Relaxed point defects in NiPt8 (I4/mmm)

Each is one defect in a periodic cell, named by the atoms that it adds and removes. Nearby atoms may have rearranged, and its site needn't be the most stable one. Unless it was free, the lattice is the bulk crystal's, which may come from another functional.

One Ni vacancy (Ni9Pt80, net moment 22.8 μB), relaxed in r2SCAN:
89
Lattice="-4.1555 4.1124 9.7471 -8.3111 0.0209 -7.8066 -4.1555 -12.3999 -5.8217" pbc="T T T"
Pt -11.131 -11.053 -11.715
Pt -9.65 -6.92 -9.766
Pt -12.464 -9.703 -9.739
Pt -9.667 -9.611 -9.738
Pt -8.3 -10.959 -7.771
Pt -11.049 -8.257 -7.781
Ni -8.312 -8.255 -7.787
Pt -8.312 -5.559 -7.791
Pt -11.102 -5.483 -7.802
Pt -8.312 -2.682 -7.8
Pt -9.648 -1.321 -5.88
Pt -6.98 -1.312 -5.878
Pt -12.477 -9.66 -5.822
Pt -9.646 -9.592 -5.807
Pt -6.948 -9.614 -5.824
Pt -9.672 -6.9 -5.82
Pt -6.952 -6.906 -5.831
Pt -12.48 -6.827 -5.837
Pt -9.729 -4.115 -5.839
Pt -6.899 -4.11 -5.848
Pt -5.487 -11.078 -3.902
Pt -13.927 -8.266 -3.882
Pt -11.06 -8.263 -3.884
Ni -8.313 -8.268 -3.885
Pt -5.57 -8.281 -3.886
Pt -13.827 -5.47 -3.89
Pt -8.316 -5.52 -3.89
Pt -5.506 -5.467 -3.883
Pt -11.14 -5.449 -3.873
Pt -11.106 -2.758 -3.877
Pt -5.513 -2.765 -3.892
Pt -8.308 -2.671 -3.898
Pt -11.04 0.013 -3.909
Ni -8.307 0.011 -3.908
Pt -5.576 0.013 -3.909
Pt -6.974 -6.939 -1.964
Pt -9.662 1.359 -1.955
Pt -9.676 -9.632 -1.936
Pt -6.96 -9.626 -1.927
Pt -12.479 -6.873 -1.943
Pt -9.671 -6.93 -1.948
Pt -4.157 -6.882 -1.939
Pt -15.211 -4.143 -1.946
Ni -12.469 -4.131 -1.942
Pt -9.726 -4.13 -1.938
Pt -6.896 -4.137 -1.943
Ni -4.154 -4.136 -1.94
Pt -1.411 -4.124 -1.936
Pt -12.466 -1.384 -1.942
Pt -4.143 -1.394 -1.938
Pt -9.649 -1.328 -1.917
Pt -6.952 -1.337 -1.933
Pt -6.946 1.365 -1.945
Pt -11.046 -8.279 0.028
Ni -8.316 -8.278 0.027
Pt -5.582 -8.28 0.027
Pt -8.314 -5.596 0.017
Pt -11.109 -5.501 0.011
Pt -5.516 -5.509 -0.004
Pt -11.117 -2.799 0.002
Pt -5.482 -2.817 -0.008
Pt -2.795 -2.796 0.009
Pt -8.306 -2.747 0.009
Pt -11.053 0.014 0.005
Ni -8.309 0.002 0.004
Pt -5.563 -0.003 0.003
Pt -2.695 0 0.001
Pt -11.135 2.811 0.02
Pt -9.67 -1.36 1.95
Pt -6.95 -1.367 1.939
Pt -9.674 1.347 1.942
Pt -6.977 1.326 1.926
Pt -4.145 1.394 1.941
Pt -9.642 -6.954 1.997
Pt -6.974 -6.946 1.999
Pt -9.723 -4.157 1.967
Pt -6.893 -4.152 1.958
Ni -4.156 -4.144 1.963
Pt -4.142 -1.439 1.956
Pt -8.31 -5.585 3.919
Pt -5.52 -2.784 3.921
Pt -8.31 -2.708 3.91
Ni -8.31 -0.012 3.906
Pt -5.573 -0.009 3.9
Pt -8.322 2.692 3.89
Pt -6.973 -1.347 5.885
Pt -6.956 1.344 5.857
Pt -4.158 1.436 5.858
Pt -5.491 2.786 7.834

One Pt vacancy (Ni10Pt79, net moment 25.2 μB), relaxed in r2SCAN:
89
Lattice="-4.1555 4.1124 9.7471 -8.3111 0.0209 -7.8066 -4.1555 -12.3999 -5.8217" pbc="T T T"
Pt -11.068 -10.999 -11.753
Pt -12.457 -9.692 -9.756
Pt -9.664 -9.614 -9.769
Pt -9.657 -6.929 -9.752
Pt -8.302 -10.961 -7.79
Pt -11.058 -8.254 -7.8
Ni -8.315 -8.257 -7.784
Pt -8.323 -5.552 -7.781
Pt -11.139 -5.466 -7.771
Pt -8.312 -2.707 -7.812
Pt -9.672 -1.346 -5.866
Pt -6.945 -1.323 -5.869
Pt -12.463 -9.66 -5.826
Pt -9.664 -9.585 -5.836
Pt -6.985 -9.586 -5.81
Pt -9.702 -6.881 -5.815
Pt -6.955 -6.897 -5.816
Pt -12.509 -6.799 -5.786
Ni -12.51 -4.154 -5.797
Pt -9.75 -4.127 -5.83
Pt -6.901 -4.12 -5.839
Pt -5.472 -11.071 -3.909
Ni -16.604 -8.251 -3.881
Ni -8.317 -8.259 -3.883
Pt -5.548 -8.264 -3.886
Pt -13.867 -8.229 -3.879
Pt -11.076 -8.249 -3.887
Pt -11.23 -5.468 -3.861
Pt -8.299 -5.522 -3.88
Pt -5.481 -5.465 -3.851
Pt -11.131 -2.793 -3.893
Pt -5.508 -2.775 -3.893
Pt -8.319 -2.684 -3.901
Pt -11.041 0.007 -3.907
Ni -8.305 0.014 -3.916
Pt -5.556 0.016 -3.92
Pt -12.49 -6.86 -1.965
Pt -9.662 -6.932 -1.976
Pt -15.154 -4.165 -1.992
Ni -12.504 -4.174 -1.987
Pt -9.764 -4.149 -1.957
Pt -12.481 -1.426 -1.957
Pt -6.951 1.372 -1.964
Pt -9.661 -9.62 -1.936
Pt -6.942 -9.629 -1.939
Pt -6.962 -6.931 -1.936
Pt -4.157 -6.873 -1.914
Pt -1.431 -4.151 -1.941
Pt -6.9 -4.121 -1.936
Ni -4.152 -4.132 -1.928
Pt -4.16 -1.396 -1.95
Pt -9.677 -1.337 -1.945
Pt -6.973 -1.318 -1.948
Pt -9.67 1.373 -1.946
Pt -11 -8.278 0.03
Ni -8.304 -8.265 0.029
Pt -5.606 -8.271 0.041
Pt -11.1 -5.509 -0.002
Pt -8.308 -5.54 0.022
Pt -5.528 -5.495 0.038
Pt -11.121 -2.808 0.018
Pt -5.53 -2.788 0.011
Pt -2.82 -2.8 -0.016
Pt -8.329 -2.705 -0.007
Pt -11.064 -0.006 0.001
Ni -8.312 -0.003 -0.012
Pt -5.569 0.003 -0.002
Pt -2.735 0.004 -0.002
Pt -11.115 2.824 0.026
Pt -9.656 1.32 1.926
Pt -6.959 1.338 1.928
Pt -4.151 1.397 1.943
Pt -9.643 -6.911 1.99
Pt -6.914 -6.879 2.044
Pt -6.882 -4.167 1.991
Pt -9.723 -4.137 1.978
Pt -4.166 -1.454 1.966
Pt -9.664 -1.362 1.966
Pt -6.95 -1.37 1.977
Pt -8.272 -5.536 3.919
Pt -5.503 -2.911 3.89
Pt -8.288 -2.728 3.92
Ni -8.306 -0.02 3.908
Pt -5.564 0 3.897
Pt -8.307 2.689 3.89
Pt -6.953 1.33 5.849
Pt -6.937 -1.393 5.852
Pt -4.15 1.396 5.853
Pt -5.498 2.778 7.805
